Relaxed crystal structures

BaPb2F6 (I4/mmm), relaxed in r2SCAN+rVV10:
{"group": "I4/mmm", "cell": {"a": 4.229, "c": 17.941}, "sites": [["Ba", "2a", 0, 0, 0], ["Pb", "4e", 0, 0, 0.3308], ["F", "4d", 0, 0.5, 0.25], ["F", "8g", 0, 0.5, 0.0881]]}

PbClF (P-62m), relaxed in r2SCAN+rVV10:
{"group": "P-62m", "cell": {"a": 6.906, "c": 4.258}, "sites": [["Pb", "1b", 0, 0, 0.5], ["Pb", "2c", "1/3", "2/3", 0], ["F", "3f", 0.254, 0, 0], ["Cl", "3g", 0.5799, 0, 0.5]]}

PbClF (P31m), relaxed in r2SCAN+rVV10:
{"group": "P31m", "cell": {"a": 6.931, "c": 4.381}, "sites": [["Pb", "1a", 0, 0, 0.41], ["Pb", "2b", "1/3", "2/3", 0.0493], ["F", "3c", 0.2607, 0, 0.0619], ["Cl", "3c", 0.5783, 0, 0.5574]]}

RaPb2F6 (I4/mmm), relaxed in r2SCAN+rVV10:
{"group": "I4/mmm", "cell": {"a": 4.263, "c": 18.212}, "sites": [["Ra", "2a", 0, 0, 0], ["Pb", "4e", 0, 0, 0.3288], ["F", "4d", 0, 0.5, 0.25], ["F", "8g", 0, 0.5, 0.0917]]}

RaPb2F6 (Immm), relaxed in r2SCAN+rVV10:
{"group": "Immm", "cell": {"a": 4.293, "b": 12.741, "c": 6.055}, "sites": [["Ra", "2a", 0, 0, 0], ["Pb", "4g", 0, 0.3305, 0], ["F", "4j", 0.5, 0, 0.2686], ["F", "8l", 0, 0.175, 0.2609]]}
